Relaxed crystal structures

KVF3 (Pm-3m), relaxed in r2SCAN+U+rVV10:
{"group": "Pm-3m", "cell": {"a": 4.118}, "sites": [["K", "1b", 0.5, 0.5, 0.5], ["V", "1a", 0, 0, 0], ["F", "3d", 0.5, 0, 0]]}

VOF (Pmn21), relaxed in r2SCAN+U+rVV10:
{"group": "Pmn2_1", "cell": {"a": 3.091, "b": 4.581, "c": 4.612}, "sites": [["V", "2a", 0, 0.2867, 0], ["O", "2a", 0, 0.5488, 0.3061], ["F", "2a", 0, 0.9493, 0.7024]]}

CsVF3 (P63/mmc), relaxed in r2SCAN+U+rVV10:
{"group": "P6_3/mmc", "cell": {"a": 6.197, "c": 5.313}, "sites": [["Cs", "2d", "1/3", "2/3", 0.75], ["V", "2a", 0, 0, 0], ["F", "6h", 0.1485, 0.297, 0.25]]}

NbVF6 (R-3), relaxed in r2SCAN+U+rVV10:
{"group": "R-3", "cell": {"a": 5.079, "c": 14.436}, "sites": [["V", "3a", 0, 0, 0], ["Nb", "3b", 0, 0, 0.5], ["F", "18f", 0.0336, 0.3407, 0.0842]]}

VTcF6 (R-3), relaxed in r2SCAN+U+rVV10:
{"group": "R-3", "cell": {"a": 5.002, "c": 14.038}, "sites": [["V", "3a", 0, 0, 0], ["Tc", "3b", 0, 0, 0.5], ["F", "18f", 0.0283, 0.3403, 0.0852]]}

VTcF6 (R-3), relaxed in HSE06+D3:
{"group": "R-3", "cell": {"a": 5.166, "c": 13.927}, "sites": [["V", "3a", 0, 0, 0], ["Tc", "3b", 0, 0, 0.5], ["F", "18f", 0.052, 0.3437, 0.086]]}

V2OF2 (C2/c), relaxed in r2SCAN+U+rVV10:
{"group": "I2/a", "cell": {"a": 7.863, "b": 5.224, "c": 5.744, "beta": 98.18}, "sites": [["V", "8f", 0.3402, 0.0192, 0.3072], ["F", "8f", 0.4043, 0.8395, 0.6549], ["O", "4e", 0.25, 0.1923, 0]]}

AgVOF5 (P4), relaxed in r2SCAN+U+rVV10:
{"group": "P4", "cell": {"a": 5.502, "c": 4.017}, "sites": [["Ag", "1a", 0, 0, 0], ["F", "1a", 0, 0, 0.4998], ["V", "1b", 0.5, 0.5, 0.094], ["O", "1b", 0.5, 0.5, 0.4853], ["F", "4d", 0.3556, 0.2121, -0.0018]]}

CuVOF5 (P4), relaxed in r2SCAN+U+rVV10:
{"group": "P4", "cell": {"a": 5.282, "c": 3.764}, "sites": [["Cu", "1a", 0, 0, 0], ["F", "1a", 0, 0, 0.4997], ["V", "1b", 0.5, 0.5, 0.0824], ["O", "1b", 0.5, 0.5, 0.5011], ["F", "4d", 0.3304, 0.2063, -0.002]]}

VReF6 (R-3), relaxed in r2SCAN+U+rVV10:
{"group": "R-3", "cell": {"a": 5.008, "c": 14.227}, "sites": [["V", "3a", 0, 0, 0], ["Re", "3b", 0, 0, 0.5], ["F", "18f", 0.0254, 0.3421, 0.0855]]}
